Relaxed surfaces of Zr8C3N2 (C2/m)

Miller indices refer to the conventional cell with roughly a = 11.5 Å, b = 6.6 Å, c = 5.8 Å, beta = 109.9°. A slab's termination, or an adsorbate's site, needn't be the most stable one. Unless it was free, the lattice is the bulk crystal's, which may come from another functional.

A (221) slab (15 C, 10 N and 40 Zr atoms), relaxed in r2SCAN:
65
Lattice="6.5976 0 0 0.0743 13.2431 0 0 0 24.4594" pbc="T T F"
N 1.709 5.017 7.538
C 4.976 4.96 7.547
N 1.746 11.59 7.541
C 5.048 11.599 7.464
C 4.968 1.646 7.556
Zr 3.326 6.439 7.593
Zr 0.123 10.111 7.63
Zr 3.405 3.329 7.723
Zr 6.574 3.328 7.683
Zr 0.054 6.491 7.686
Zr 3.38 10.089 7.686
Zr 3.464 13.197 7.663
Zr 6.625 13.211 7.678
Zr 5.036 11.534 9.828
Zr 4.983 1.74 9.944
C 0.042 3.308 9.931
N 3.351 3.313 9.927
Zr 1.668 4.932 9.878
Zr 5.023 4.941 9.915
C 0.065 6.631 9.886
Zr 1.704 8.324 9.899
Zr 5.091 8.343 9.932
C 0.097 9.967 9.876
N 3.389 9.951 9.881
Zr 1.755 11.543 9.92
Zr 1.709 1.793 9.965
Zr 3.35 9.906 12.119
N 4.998 1.647 12.247
Zr 0.032 3.217 12.19
Zr 0.088 6.75 12.205
C 1.753 8.305 12.205
N 5.043 8.316 12.212
Zr 0.136 9.92 12.16
C 1.759 11.603 12.23
Zr 3.307 0.043 12.299
Zr 0.094 0.057 12.341
C 1.69 1.658 12.255
Zr 3.355 3.213 12.254
Zr 3.411 6.746 12.269
Zr 4.95 1.62 14.527
Zr 5.018 5.022 14.544
N 0.093 6.65 14.533
C 3.402 6.656 14.528
Zr 1.734 8.17 14.495
Zr 5.058 8.224 14.515
Zr 1.762 11.663 14.539
N 0.054 0.012 14.578
Zr 1.739 1.64 14.56
C 3.379 3.332 14.573
Zr 1.775 5.031 14.581
Zr 5.08 11.673 14.631
C 3.42 13.24 14.583
Zr 0.039 6.634 16.736
Zr 3.39 3.473 16.774
Zr 3.467 6.635 16.776
Zr 3.491 9.996 16.781
Zr 6.651 10.01 16.796
Zr 0.138 13.118 16.773
Zr 3.395 13.096 16.829
Zr 0.117 3.524 16.866
N 1.735 4.947 16.921
C 5.065 5.003 16.912
C 5.073 8.317 16.904
N 1.772 11.616 16.918
C 5.067 11.607 16.995

A (20-1) slab (9 C, 6 N and 24 Zr atoms), relaxed in r2SCAN with the first 13 atoms held:
39
Lattice="6.5968 0 0 -3.2984 6.5854 0 0 0 26.8816" pbc="T T F"
Zr 1.596 1.691 12.187
Zr 5.001 1.691 12.187
N 0 3.297 12.248
C 0 0 12.252
N 3.298 3.288 12.257
Zr -1.702 4.894 12.318
Zr 1.702 4.894 12.318
Zr 0 3.366 14.497
Zr 3.298 3.341 14.598
C -1.644 4.927 14.596
C 1.644 4.927 14.596
Zr 3.298 6.513 14.593
Zr 0 6.488 14.695
N 3.298 0.013 7.459
C 0 3.355 7.509
N 0 0.052 7.56
Zr -1.557 5.056 7.619
Zr 1.557 5.056 7.619
Zr 1.566 1.621 7.671
Zr 5.031 1.621 7.671
Zr 3.298 0.075 9.805
Zr 0 0.064 9.932
C 1.642 1.66 9.907
C 4.955 1.66 9.907
Zr 0 3.271 9.924
Zr 3.298 3.196 9.978
Zr 1.682 1.592 16.944
Zr 4.915 1.592 16.944
C 3.298 3.265 16.93
Zr -1.703 4.962 16.885
Zr 1.703 4.962 16.885
N 0 6.56 16.917
N 3.298 6.569 16.916
Zr 3.298 0.036 19.131
Zr 0 0.07 19.137
Zr 0 3.145 19.219
Zr 3.298 3.161 19.164
C 1.635 1.609 19.293
C 4.961 1.609 19.293

A (110) slab (6 C, 4 N and 16 Zr atoms), relaxed in r2SCAN:
26
Lattice="5.7417 0 0 -1.9375 6.3067 0 0 0 24.8523" pbc="T T F"
Zr 0.159 3.45 7.591
Zr 0.964 0.273 7.707
N 1.789 2.263 8.233
C 0.887 5.411 8.194
Zr 3.715 1.088 8.906
Zr 2.734 4.301 8.974
C 3.77 6.296 9.603
Zr 0.971 1.975 10.352
Zr -0.027 5.172 10.364
C 2.853 0.862 11.017
N 1.878 4.01 11.027
Zr 3.68 2.853 11.72
Zr 2.745 5.993 11.668
Zr 2.061 0.597 13.132
Zr 1.06 3.764 13.185
C 2.889 2.588 13.836
N 1.926 5.746 13.825
Zr 4.771 1.475 14.5
Zr 3.831 4.584 14.489
C 0.034 3.461 15.249
Zr 2.026 2.362 15.947
Zr 1.07 5.456 15.878
N 3.953 1.187 16.619
C 2.917 4.345 16.659
Zr -0.964 3.177 17.145
Zr 5.582 0 17.261

A (111) slab (9 C, 6 N and 24 Zr atoms), relaxed in r2SCAN:
39
Lattice="6.5976 0 0 -1.6118 8.5957 0 0 0 24.8329" pbc="T T F"
Zr 1.733 8.148 7.604
Zr 4.979 8.122 7.696
C 1.675 1.003 7.87
N 4.966 0.984 7.951
Zr 0.095 2.501 8.473
Zr 3.256 2.487 8.485
C 1.678 4.123 8.794
Zr 0.123 5.704 9.333
Zr 3.289 5.695 9.287
C 1.707 7.308 9.67
N 4.996 7.351 9.686
Zr 1.675 0.276 10.122
Zr 4.959 0.259 10.197
Zr 1.692 3.584 11.12
Zr 5.022 3.614 11.16
N 0.058 5.13 11.508
C 3.355 5.119 11.496
Zr 4.964 6.693 11.837
Zr 1.744 6.687 11.894
C 3.372 8.303 12.416
Zr 0.015 1.323 12.939
Zr 3.393 1.317 12.996
N 1.701 2.88 13.325
C 5.001 2.891 13.337
Zr 0.067 4.426 13.713
Zr 3.335 4.396 13.673
Zr 3.398 7.751 14.636
Zr 0.084 7.734 14.711
N 3.36 0.659 15.147
C 0.052 0.702 15.163
Zr 1.636 2.306 15.5
Zr 5.068 2.315 15.546
C 0.081 3.887 16.039
Zr 5.101 5.523 16.348
Zr 1.664 5.509 16.36
N 3.391 7.026 16.882
C 0.084 7.007 16.963
Zr 1.766 8.484 17.137
Zr -1.586 8.458 17.229
